Relaxed structures: InAs0.6875P0.3125/In0.9375Al0.0625As on InAs0.875P0.125(001)

Each layer is strained to the substrate's lattice, and an alloy is one quasirandom cell.

Bulk InAs0.6875P0.3125, strained in its (001) plane (11 As, 16 In and 5 P atoms), relaxed in r2SCAN+rVV10:
32
Lattice="8.5716 0 0 0 8.5716 0 0 0 11.9567" pbc="T T T"
In 4.289 4.288 0.672
In 8.569 4.328 0.709
In 8.524 8.529 0.734
In 4.333 8.569 0.698
As 2.152 4.292 2.204
As 6.42 4.291 2.209
As 2.151 8.565 2.199
P 6.42 8.564 2.201
In 2.142 2.146 3.723
In 6.429 2.098 3.675
In 2.148 6.425 3.733
In 6.422 6.472 3.685
As 4.302 2.146 5.23
As 8.555 2.146 5.231
As 4.302 6.426 5.231
As 8.555 6.426 5.232
In 8.569 0 6.749
In 4.288 8.566 6.739
In 4.335 4.292 6.767
In 8.522 4.286 6.777
As 2.149 4.295 8.254
P 6.421 4.295 8.26
As 2.149 8.563 8.259
As 6.422 8.563 8.263
In 6.387 2.186 9.718
In 2.187 2.14 9.764
In 2.145 6.432 9.8
In 6.426 6.387 9.754
P 4.302 2.141 11.213
As 8.558 2.14 11.209
P 4.301 6.43 11.209
P 8.556 6.431 11.205

Bulk In0.9375Al0.0625As, strained in its (001) plane (In0.9375Al0.0625As), relaxed in r2SCAN+rVV10:
{"group": "P-4m2", "cell": {"a": 8.572, "c": 12.114}, "sites": [["Al", "1c", 0.5, 0.5, 0.5], ["As", "4j", 0, 0.25, 0.3751], ["As", "4j", 0, 0.2511, 0.8726], ["As", "4k", 0.25, 0.5, 0.125], ["As", "4k", 0.2619, 0.5, 0.6174], ["In", "1a", 0, 0, 0], ["In", "1b", 0.5, 0.5, 0], ["In", "1d", 0, 0, 0.5], ["In", "2g", 0, 0.5, 0.5003], ["In", "2g", 0, 0.5, 0.9995], ["In", "8l", 0.252, 0.2526, 0.7476]]}

A superlattice of the two layers (1 Al, 42 As, 47 In and 6 P atoms), relaxed in r2SCAN:
96
Lattice="8.5716 0 0 0 8.5716 0 0 0 36.1091" pbc="T T T"
In 4.321 0.005 0.749
In 8.537 0.001 0.75
In 0.002 4.286 0.703
In 4.284 4.281 0.701
As 2.142 0.003 2.241
P 6.43 0.005 2.216
As 2.143 4.283 2.222
As 6.429 4.281 2.216
In 6.43 2.1 3.697
In 2.139 6.42 3.746
In 6.433 6.471 3.685
In 2.142 2.151 3.755
As 4.305 2.148 5.247
As 4.305 6.424 5.226
As 8.552 6.424 5.245
As 8.553 2.148 5.251
In 4.29 8.561 6.74
In 8.568 0 6.756
In 4.337 4.297 6.77
In 8.519 4.287 6.787
As 2.15 4.297 8.252
P 6.42 4.296 8.261
As 2.151 8.562 8.258
As 6.421 8.563 8.264
In 6.386 2.187 9.713
In 6.425 6.387 9.749
In 2.189 2.141 9.758
In 2.146 6.431 9.794
P 4.303 2.144 11.203
As 8.557 2.143 11.199
P 4.301 6.428 11.198
P 8.556 6.429 11.194
In 4.29 4.289 12.617
In 4.337 8.568 12.632
In 8.569 4.331 12.654
In 8.52 8.527 12.67
As 2.154 4.294 14.146
As 2.153 8.564 14.117
P 6.419 8.561 14.138
As 6.419 4.293 14.154
In 2.143 2.134 15.641
In 6.428 2.094 15.608
In 6.417 6.474 15.627
In 2.154 6.438 15.658
As 4.294 2.132 17.148
As 8.563 2.132 17.146
As 4.292 6.439 17.177
As 8.564 6.439 17.154
In 0.002 0.003 18.686
In 4.283 0.009 18.694
In 4.293 4.277 18.674
In 8.564 4.282 18.665
As 2.14 0.014 20.218
As 6.431 0.007 20.204
As 2.14 4.271 20.194
As 6.431 4.278 20.198
In 6.43 2.144 21.73
In 2.142 6.423 21.708
In 6.429 6.427 21.707
In 2.141 2.148 21.758
As 4.287 6.427 23.224
As 8.569 6.427 23.225
As 4.304 2.144 23.272
As 8.553 2.144 23.275
In 4.312 4.307 24.772
In 8.545 4.307 24.773
In 8.546 8.55 24.771
In 4.311 8.55 24.769
As 2.143 4.287 26.248
As 2.143 8.57 26.248
As 6.428 4.389 26.345
As 6.428 8.468 26.345
In 2.143 2.143 27.757
In 6.428 2.144 27.757
In 2.143 6.428 27.759
Al 6.428 6.428 27.758
As 4.388 6.426 29.171
As 8.469 6.426 29.17
As 0 2.145 29.267
As 4.285 2.145 29.267
In 4.303 4.311 30.748
In 8.554 4.312 30.748
In 4.306 8.546 30.74
In 8.551 8.545 30.739
As 2.143 8.551 32.237
As 2.143 4.305 32.259
As 6.428 4.289 32.288
As 6.429 8.568 32.282
In 2.138 2.131 33.763
In 6.433 2.141 33.796
In 2.144 6.44 33.796
In 6.427 6.431 33.802
As 0.006 2.131 35.307
As 4.28 2.129 35.301
As 4.287 6.442 35.322
As 8.571 6.443 35.318
